Relaxed structures: amorphous DyYO3 on 4H-SiC

The learned potential PET-MAD made the insulator by melting and quenching. DFT then relaxed each cell, the stacks only partly.

A periodic stack with two interfaces, and hydrogen caps where the channel is cut (C120Dy18H24O66Si120Y18), relaxed in r2SCAN:
366
Lattice="9.2284 5.328 0 -9.2284 5.328 0 0 0 45.285" pbc="T T T"
Si -0.038 5.315 0.039
Si 6.147 5.285 0.009
Si -6.187 5.368 0.05
Si -1.528 7.954 0.002
Si 1.538 8.004 0.008
C -0.029 1.772 0.606
C 3.056 1.802 0.632
C -4.653 4.409 0.597
C -1.579 4.449 0.626
C 1.524 4.432 0.584
C 4.595 4.425 0.617
C -3.09 7.091 0.625
C 0.016 7.094 0.63
C 3.075 7.088 0.597
C 6.157 7.084 0.592
C -1.544 9.741 0.619
C 1.519 9.77 0.623
Si -0.006 1.775 2.497
Si 3.072 1.784 2.514
Si -4.62 4.43 2.502
Si -1.547 4.441 2.512
Si 1.539 4.436 2.498
Si 4.609 4.435 2.509
Si -3.079 7.101 2.507
Si 0.004 7.103 2.517
Si 3.078 7.101 2.502
Si 6.155 7.1 2.499
Si -1.539 9.764 2.505
Si 1.532 9.767 2.512
C -1.538 0.888 3.142
C 1.538 0.888 3.142
C -6.152 3.552 3.142
C -3.076 3.552 3.142
C 0 3.552 3.142
C 3.076 3.552 3.142
C 6.152 3.552 3.142
C -4.614 6.216 3.142
C -1.538 6.216 3.142
C 1.538 6.216 3.142
C 4.614 6.216 3.142
C 0 8.88 3.142
Si -1.538 0.888 5.036
Si 1.538 0.888 5.036
Si -6.152 3.552 5.036
Si -3.076 3.552 5.036
Si 0 3.552 5.036
Si 3.076 3.552 5.036
Si 6.152 3.552 5.036
Si -4.614 6.216 5.036
Si -1.538 6.216 5.036
Si 1.538 6.216 5.036
Si 4.614 6.216 5.036
Si 0 8.88 5.036
C -3.076 1.776 5.666
C 0 1.776 5.666
C 3.076 1.776 5.666
C -7.69 4.44 5.666
C -4.614 4.44 5.666
C -1.538 4.44 5.666
C 1.538 4.44 5.666
C 4.614 4.44 5.666
C 7.69 4.44 5.666
C -3.076 7.104 5.666
C 0 7.104 5.666
C 3.076 7.104 5.666
Si -3.076 1.776 7.554
Si 0 1.776 7.554
Si 3.076 1.776 7.554
Si -7.69 4.44 7.554
Si -4.614 4.44 7.554
Si -1.538 4.44 7.554
Si 1.538 4.44 7.554
Si 4.614 4.44 7.554
Si 7.69 4.44 7.554
Si -3.076 7.104 7.554
Si 0 7.104 7.554
Si 3.076 7.104 7.554
C 0 0 8.178
C -4.614 2.664 8.178
C -1.538 2.664 8.178
C 1.538 2.664 8.178
C 4.614 2.664 8.178
C -6.152 5.328 8.178
C -3.076 5.328 8.178
C 0 5.328 8.178
C 3.076 5.328 8.178
C 6.152 5.328 8.178
C -1.538 7.992 8.178
C 1.538 7.992 8.178
Si 0 0 10.071
Si -4.614 2.664 10.071
Si -1.538 2.664 10.071
Si 1.538 2.664 10.071
Si 4.614 2.664 10.071
Si -6.152 5.328 10.071
Si -3.076 5.328 10.071
Si 0 5.328 10.071
Si 3.076 5.328 10.071
Si 6.152 5.328 10.071
Si -1.538 7.992 10.071
Si 1.538 7.992 10.071
C -3.076 1.776 10.702
C 0 1.776 10.702
C 3.076 1.776 10.702
C -7.69 4.44 10.702
C -4.614 4.44 10.702
C -1.538 4.44 10.702
C 1.538 4.44 10.702
C 4.614 4.44 10.702
C 7.69 4.44 10.702
C -3.076 7.104 10.702
C 0 7.104 10.702
C 3.076 7.104 10.702
H -3.076 1.776 11.772
H 0 1.776 11.772
H 3.076 1.776 11.772
H -7.69 4.44 11.772
H -4.614 4.44 11.772
H -1.538 4.44 11.772
H 1.538 4.44 11.772
H 4.614 4.44 11.772
H 7.69 4.44 11.772
H -3.076 7.104 11.772
H 0 7.104 11.772
H 3.076 7.104 11.772
H -3.076 1.776 15.632
H 0 1.776 15.632
H 3.076 1.776 15.632
H -7.69 4.44 15.632
H -4.614 4.44 15.632
H -1.538 4.44 15.632
H 1.538 4.44 15.632
H 4.614 4.44 15.632
H 7.69 4.44 15.632
H -3.076 7.104 15.632
H 0 7.104 15.632
H 3.076 7.104 15.632
C -3.076 1.776 16.702
C 0 1.776 16.702
C 3.076 1.776 16.702
C -7.69 4.44 16.702
C -4.614 4.44 16.702
C -1.538 4.44 16.702
C 1.538 4.44 16.702
C 4.614 4.44 16.702
C 7.69 4.44 16.702
C -3.076 7.104 16.702
C 0 7.104 16.702
C 3.076 7.104 16.702
Si 0 0 17.333
Si -4.614 2.664 17.333
Si -1.538 2.664 17.333
Si 1.538 2.664 17.333
Si 4.614 2.664 17.333
Si -6.152 5.328 17.333
Si -3.076 5.328 17.333
Si 0 5.328 17.333
Si 3.076 5.328 17.333
Si 6.152 5.328 17.333
Si -1.538 7.992 17.333
Si 1.538 7.992 17.333
C 0 0 19.227
C -4.614 2.664 19.227
C -1.538 2.664 19.227
C 1.538 2.664 19.227
C 4.614 2.664 19.227
C -6.152 5.328 19.227
C -3.076 5.328 19.227
C 0 5.328 19.227
C 3.076 5.328 19.227
C 6.152 5.328 19.227
C -1.538 7.992 19.227
C 1.538 7.992 19.227
Si -3.076 1.776 19.85
Si 0 1.776 19.85
Si 3.076 1.776 19.85
Si -7.69 4.44 19.85
Si -4.614 4.44 19.85
Si -1.538 4.44 19.85
Si 1.538 4.44 19.85
Si 4.614 4.44 19.85
Si 7.69 4.44 19.85
Si -3.076 7.104 19.85
Si 0 7.104 19.85
Si 3.076 7.104 19.85
C -3.076 1.776 21.738
C 0 1.776 21.738
C 3.076 1.776 21.738
C -7.69 4.44 21.738
C -4.614 4.44 21.738
C -1.538 4.44 21.738
C 1.538 4.44 21.738
C 4.614 4.44 21.738
C 7.69 4.44 21.738
C -3.076 7.104 21.738
C 0 7.104 21.738
C 3.076 7.104 21.738
Si -1.538 0.888 22.368
Si 1.538 0.888 22.368
Si -6.152 3.552 22.368
Si -3.076 3.552 22.368
Si 0 3.552 22.368
Si 3.076 3.552 22.368
Si 6.152 3.552 22.368
Si -4.614 6.216 22.368
Si -1.538 6.216 22.368
Si 1.538 6.216 22.368
Si 4.614 6.216 22.368
Si 0 8.88 22.368
C -1.538 0.888 24.262
C 1.538 0.888 24.262
C -6.152 3.552 24.262
C -3.076 3.552 24.262
C 0 3.552 24.262
C 3.076 3.552 24.262
C 6.152 3.552 24.262
C -4.614 6.216 24.262
C -1.538 6.216 24.262
C 1.538 6.216 24.262
C 4.614 6.216 24.262
C 0 8.88 24.262
Si -3.064 1.771 24.902
Si 0.004 1.772 24.925
Si 3.071 1.78 24.907
Si -7.683 4.442 24.88
Si -4.62 4.44 24.9
Si -1.536 4.439 24.918
Si 1.537 4.446 24.89
Si 4.624 4.438 24.899
Si -3.084 7.099 24.893
Si 0.006 7.11 24.892
Si 3.085 7.105 24.864
Si -1.537 9.767 24.884
C 3.121 7.106 26.72
C -3.031 1.768 26.802
C 3.064 1.801 26.815
C -7.655 4.446 26.75
C -4.626 4.439 26.809
C 4.648 4.439 26.797
C 1.544 4.479 26.781
C -3.097 7.09 26.784
C 0.023 7.139 26.79
C -1.523 9.756 26.763
C 0.021 1.765 26.865
C -1.524 4.45 26.851
Si 3.113 5.355 27.349
Si 4.606 2.669 27.445
Si -3.101 5.323 27.434
Si 6.204 5.311 27.435
Si -6.171 5.353 27.429
Si 0.022 5.385 27.418
Si -1.562 7.982 27.356
Si 1.627 8.009 27.378
Si 4.649 7.967 27.371
Si 0.038 10.588 27.408
Si -1.514 2.661 27.493
Si 1.541 2.73 27.454
O 3.17 5.434 28.976
O -1.669 7.91 28.997
O 4.733 7.896 29.016
O 1.801 8.026 28.983
O 0.066 10.343 29.029
O 4.561 2.64 29.09
O 1.564 2.951 29.101
O -3.202 5.248 29.091
O 6.309 5.293 29.099
O -6.198 5.43 29.104
O 0.043 5.511 29.092
O -1.476 2.67 29.166
Y 0.121 8.091 30.232
Dy -4.827 4.198 30.367
Y -1.574 4.619 30.425
Dy 4.731 6.112 30.389
Y -0.99 0.834 30.461
Dy 2.776 1.795 30.479
Dy 1.699 4.947 30.476
Dy -3.113 8.038 30.626
O 3.656 4.277 31.487
O -4.624 6.458 31.498
O -1.634 6.637 31.532
O -1.105 9.421 31.478
O 0.877 1.408 31.674
O 1.316 6.825 31.672
O 4.016 7.759 31.726
O -3.142 4.122 31.879
O 0.087 4.242 31.917
O 6.433 6.135 31.885
Dy -3.332 2.39 33.243
Dy -0.245 6.173 33.179
Dy 0.732 2.739 33.404
Y -3.864 5.73 33.392
Y 2.616 7.52 33.355
Dy 7.916 4.654 33.522
Y 3.992 4.269 33.674
O 2.872 2.318 33.896
O -1.181 1.613 34.035
O 6.1 3.539 33.956
O -5.045 3.983 34.12
O 1.729 5.228 34.096
O 0.388 8.259 34.172
O -1.843 5.13 34.273
O 4.338 6.475 34.28
O -4.018 6.429 35.775
O 0.835 2.852 35.959
Y -6.263 6.926 36.016
O 7.957 4.802 36.124
Y -1.09 1.754 36.247
Dy -5.26 3.276 36.205
O 3.913 3.804 36.192
Y -3.029 8.543 36.214
Y 2.031 4.89 36.268
Dy -2.251 5.292 36.346
Y 0.515 8.618 36.448
O -2.979 3.107 36.537
O -6.974 4.812 36.534
O 2.352 7.14 36.577
O -1.235 7.208 36.84
O -6.176 7.072 38.25
O -1.213 1.797 38.444
O -1.503 4.811 38.4
O -3.151 8.805 38.395
O -5.223 3.594 38.467
O 2.142 4.849 38.524
O 0.877 8.401 38.797
Dy -3.027 3.127 38.934
Dy 3.95 3.567 38.985
Y -6.772 5.136 39.003
Dy 2.785 7.012 39.014
Dy 6.95 5.308 39.152
O 5.087 6.375 39.158
Y -0.998 6.835 39.264
Dy 0.174 3.567 39.553
O 0.219 5.524 40.657
O 1.048 2.073 40.821
O -1.78 3.265 40.768
O -6.004 5.324 40.948
O -2.264 6.871 40.942
O 4.232 3.798 41.116
O 7.034 5.26 41.223
O 3.027 7.184 41.182
Dy 4.77 5.951 42.145
Y -0.624 1.46 42.262
Y 2.955 1.941 42.251
Y -1.752 4.961 42.261
Y -2.865 8.534 42.301
Y 1.415 6.194 42.437
Dy -5.991 3.78 42.5
O 1.429 2.606 43.595
O -1.565 2.825 43.608
O -3.271 5.289 43.632
O 9.188 5.325 43.624
O 3.091 5.357 43.568
O 4.641 7.823 43.561
O -4.603 7.954 43.62
O 1.629 8.022 43.617
O 6.077 5.183 43.655
O -0.087 5.313 43.665
O -6.235 5.503 43.698
O -1.478 7.842 43.67
Si 1.494 2.649 45.239
Si 9.204 5.313 45.245
Si 4.629 7.945 45.243
Si -1.554 2.688 45.254
Si -3.14 5.324 45.26
Si 3.075 5.309 45.254
Si -4.618 7.975 45.273
